Relaxed surfaces of BeCd3Te4 (I-42m)

Miller indices refer to the conventional cell with roughly a = 6.3 Å, c = 12.6 Å. A slab's termination, or an adsorbate's site, needn't be the most stable one. Unless it was free, the lattice is the bulk crystal's, which may come from another functional.

A (110) slab (3 Be, 9 Cd and 12 Te atoms), relaxed in r2SCAN with the first 8 atoms held:
24
Lattice="7.7181 0 0 -2.514 7.2972 0 0 0 25.8108" pbc="T T F"
Te 3.772 2.814 11.671
Cd 3.859 0 11.899
Cd -1.257 3.649 11.899
Te -1.344 6.463 12.126
Be 0 0 14.139
Te -0.001 2.473 14.139
Cd 2.602 3.649 14.139
Te 2.865 6.492 14.139
Te -1.432 6.526 7.051
Te 3.608 2.931 7.491
Cd 3.475 0.218 7.969
Cd 6.13 3.94 7.969
Be 2.623 3.633 9.604
Cd -2.447 7.25 9.589
Te 0.276 2.81 9.672
Te 2.637 6.121 9.672
Te -1.291 6.425 16.083
Cd -1.185 3.619 16.483
Cd 1.396 7.239 16.483
Te 3.807 2.79 16.582
Cd 7.355 0.259 18.094
Be 2.275 3.882 18.055
Te 0.216 2.911 18.827
Te 2.523 6.144 18.827

A (102) slab (5 Be, 15 Cd and 20 Te atoms), relaxed in r2SCAN:
40
Lattice="6.3377 0 0 0 17.8496 0 0 0 23.7216" pbc="T T F"
Te 1.571 4.515 7.005
Te 1.653 9.236 7.222
Te 1.756 13.135 7.228
Te 1.267 17.809 7.433
Cd 2.819 2.21 7.936
Cd 2.808 6.822 7.895
Be 2.824 11.158 8.009
Cd 2.818 15.58 7.959
Cd 0.214 4.481 9.474
Te 4.688 11.177 9.488
Cd 0.15 13.379 9.531
Te 5.054 2.052 9.607
Cd 0.135 8.938 9.594
Te 5.015 15.803 9.636
Be 0.097 17.837 9.571
Te 4.761 6.671 9.855
Te 1.491 0.011 11.655
Cd 3.276 2.216 11.797
Te 1.847 4.661 11.82
Be 3.315 6.675 11.861
Te 1.847 8.688 11.902
Cd 3.276 11.133 11.925
Cd 3.246 15.599 11.861
Te 1.491 13.338 12.067
Te 4.761 6.678 13.867
Cd 0.135 4.411 14.127
Te 5.054 11.297 14.115
Te 5.015 15.396 14.086
Te 4.688 2.172 14.233
Cd 0.214 8.868 14.248
Be 0.097 13.362 14.151
Cd 0.15 17.82 14.19
Be 2.824 2.191 15.713
Cd 2.808 6.527 15.826
Cd 2.819 11.139 15.785
Cd 2.818 15.618 15.762
Te 1.267 13.39 16.288
Te 1.756 0.214 16.494
Te 1.653 4.113 16.5
Te 1.571 8.834 16.717

A (001) slab (2 Be, 6 Cd and 8 Te atoms), relaxed in r2SCAN with the first 6 atoms held:
16
Lattice="6.3377 0 0 0 6.3377 0 0 0 26.9476" pbc="T T F"
Te 4.593 1.745 12.037
Te 1.745 4.593 12.037
Cd 0 0 13.474
Be 3.169 3.169 13.474
Te 1.745 1.745 14.91
Te 4.593 4.593 14.91
Te 1.578 1.578 8.542
Te 4.759 4.759 8.542
Be 0 0 8.589
Cd 3.169 0 10.323
Cd 0 3.169 10.323
Cd 3.169 0 16.633
Cd 0 3.169 16.633
Te 5.029 1.309 18.378
Te 1.309 5.029 18.378
Cd 3.169 3.169 18.476

A (103) slab (6 Be, 18 Cd and 24 Te atoms), relaxed in r2SCAN with the first 20 atoms held:
48
Lattice="11.828 0 0 3.3959 12.212 0 0 0 24.8642" pbc="T T F"
Te 3.28 4.188 10.685
Te 4.978 10.294 10.685
Cd 4.979 1.905 10.921
Cd 6.677 8.011 10.921
Te 7.612 2.984 11.157
Te 9.31 9.09 11.157
Cd 9.195 0.732 11.795
Cd 10.893 6.838 11.795
Te 11.885 1.462 12.255
Te 13.583 7.568 12.255
Be 3.281 5.666 12.668
Be 4.979 11.772 12.668
Te 3.872 0.401 13.082
Te 5.57 6.507 13.082
Cd 7.497 4.493 13.542
Cd 9.195 10.599 13.542
Te 10.015 5.605 14.179
Te 11.713 11.711 14.179
Cd 11.713 3.321 14.416
Cd 13.411 9.427 14.416
Te 8.124 3.038 7.001
Te 0.846 1.577 7.516
Te 2.66 7.737 7.507
Cd 9.904 1.247 7.896
Cd 12.419 6.328 8.372
Te 5.287 0.271 8.586
Te 7.038 6.425 8.606
Cd 4.385 5.92 8.789
Cd 5.972 12.05 8.77
Be 8.039 4.221 9.001
Te 12.357 11.22 9.517
Te 10.565 4.971 9.704
Be 9.98 10.884 9.716
Cd 12.6 2.944 9.958
Cd 14.291 9.185 9.987
Te 2.687 4.144 14.555
Te 4.172 10.576 14.694
Cd 6.142 8.625 14.78
Be 8.618 1.445 15.58
Be 10.192 7.545 15.568
Cd 4.442 1.635 15.659
Te 6.882 3 15.851
Te 8.542 9.177 15.935
Cd 13.472 6.087 15.99
Cd 1.019 0.463 16.677
Te 10.605 2.092 16.695
Te 12.168 8.244 16.759
Te 3.336 0.75 17.954
